Relaxed crystal structures

Na2Pb(C2O4)2 (C2/c), relaxed in r2SCAN:
{"group": "C2/c", "cell": {"a": 10.445, "b": 5.556, "c": 13.738, "beta": 111.29}, "sites": [["Na", "8f", 0.1899, 0.0171, 0.0499], ["Pb", "4e", 0, 0.8774, 0.25], ["C", "8f", 0.017, 0.4124, 0.1116], ["C", "8f", 0.1599, 0.4678, 0.6345], ["O", "8f", 0.0038, 0.212, 0.4326], ["O", "8f", 0.0697, 0.4709, 0.8629], ["O", "8f", 0.1823, 0.2719, 0.6837], ["O", "8f", 0.2411, 0.4278, 0.1]]}
